Relaxed surfaces of CaGa2O4 (Pnma)

Miller indices refer to the conventional cell with roughly a = 9.2 Å, b = 3.0 Å, c = 10.7 Å. A slab's termination, or an adsorbate's site, needn't be the most stable one. Unless it was free, the lattice is the bulk crystal's, which may come from another functional.

A (101) slab (8 Ca, 16 Ga and 32 O atoms), relaxed in r2SCAN+rVV10:
56
Lattice="2.977 0 0 0 13.9127 0 0 0 29.3805" pbc="T T F"
O 0.744 1.146 7.703
O 0.744 11.633 7.911
Ga 2.233 2.312 8.235
Ca 2.233 13.288 8.271
O 0.744 3.585 8.638
Ga 0.744 10.482 9.203
O 0.744 8.588 9.406
Ga 2.233 7.452 9.979
O 2.233 1.833 10.112
Ca 2.233 4.221 10.302
O 0.744 6.175 10.304
O 0.744 13.264 10.325
O 2.233 10.738 10.446
Ga 0.744 1.248 11.12
Ga 2.233 12.603 11.449
O 2.233 7.837 11.847
Ca 0.744 9.634 11.975
O 0.744 3 12.186
O 2.233 0.457 12.3
Ga 0.744 6.557 12.468
O 0.744 11.994 12.624
O 2.233 5.383 12.761
Ga 2.233 3.418 13.41
O 2.233 10.007 13.653
Ca 0.744 0.233 14.041
O 0.744 7.425 14.298
Ga 0.744 11.225 14.405
O 2.233 1.893 14.689
O 0.744 4.039 14.691
Ga 2.233 8.62 14.976
O 2.233 12.42 15.083
Ca 2.233 5.699 15.339
O 0.744 9.839 15.727
Ga 0.744 2.514 15.971
O 0.744 0.549 16.62
O 2.233 7.851 16.757
Ga 2.233 13.288 16.912
O 0.744 5.476 17.081
O 2.233 2.933 17.194
Ca 2.233 10.211 17.405
O 0.744 12.008 17.534
Ga 0.744 7.242 17.931
Ga 2.233 4.684 18.26
O 0.744 9.107 18.935
Ca 0.744 1.712 19.079
O 2.233 6.581 19.055
O 2.233 13.671 19.077
O 0.744 4.1 19.269
Ga 0.744 12.393 19.402
O 2.233 11.257 19.974
Ga 2.233 9.363 20.177
O 2.233 2.347 20.743
Ga 0.744 3.621 21.145
Ca 0.744 6.557 21.109
O 2.233 8.212 21.469
O 2.233 4.787 21.677

A (101) slab (12 Ca, 24 Ga and 48 O atoms), relaxed in r2SCAN+rVV10 with the first 36 atoms held:
84
Lattice="2.977 0 0 0 13.9127 0 0 0 36.2611" pbc="T T F"
Ca 0.744 0.203 13.985
O 0.744 7.427 14.391
Ga 0.744 11.196 14.368
O 2.233 1.903 14.624
O 0.744 4.029 14.757
Ga 2.233 8.649 15.012
O 2.233 12.418 14.99
Ca 2.233 5.729 15.396
O 0.744 9.832 15.752
Ga 0.744 2.46 15.902
O 0.744 0.547 16.459
O 2.233 7.817 16.823
Ga 2.233 13.232 16.848
O 2.233 2.895 17.203
O 0.744 5.41 17.167
Ca 2.233 10.214 17.527
O 0.744 12.012 17.472
Ga 0.744 7.251 17.979
Ga 2.233 4.614 18.282
Ca 0.744 1.651 18.734
O 2.233 13.765 18.789
O 2.233 6.455 19.094
O 0.744 8.97 19.058
O 0.744 4.048 19.438
Ga 0.744 12.545 19.413
O 2.233 11.318 19.802
Ga 2.233 9.405 20.359
O 2.233 2.033 20.509
Ca 0.744 6.136 20.865
Ga 0.744 3.215 21.249
O 0.744 13.359 21.271
O 2.233 7.835 21.504
O 0.744 9.962 21.637
Ga 2.233 0.669 21.893
O 2.233 4.438 21.871
Ca 2.233 11.662 22.276
O 0.744 1.142 7.685
O 0.744 11.608 7.881
Ga 2.233 2.311 8.216
Ca 2.233 13.272 8.237
O 0.744 3.585 8.621
Ga 0.744 10.455 9.172
O 0.744 8.561 9.43
Ga 2.233 7.424 10.01
O 2.233 1.841 10.095
Ca 2.233 4.208 10.299
O 0.744 6.154 10.342
O 0.744 13.26 10.281
O 2.233 10.72 10.408
Ga 0.744 1.245 11.094
Ga 2.233 12.589 11.403
O 2.233 7.825 11.882
Ca 0.744 9.632 11.947
O 0.744 3.035 12.176
O 2.233 0.447 12.253
Ga 0.744 6.568 12.533
O 0.744 11.963 12.565
O 2.233 5.403 12.84
Ga 2.233 3.442 13.412
O 2.233 9.985 13.642
O 0.744 1.88 22.619
Ga 0.744 8.423 22.849
O 0.744 6.462 23.421
Ga 2.233 5.296 23.728
O 2.233 13.815 23.696
O 0.744 11.418 24.008
O 2.233 8.83 24.086
Ca 2.233 2.232 24.314
O 0.744 4.04 24.38
Ga 0.744 13.189 24.858
Ga 2.233 10.62 25.167
O 0.744 1.145 25.853
O 2.233 5.711 25.919
Ca 0.744 7.657 25.963
O 2.233 12.517 25.98
O 0.744 10.023 26.166
Ga 0.744 4.441 26.251
O 2.233 3.304 26.831
Ga 2.233 1.41 27.089
O 2.233 8.28 27.64
Ga 0.744 9.554 28.045
Ca 0.744 12.506 28.024
O 2.233 0.257 28.38
O 2.233 10.723 28.576
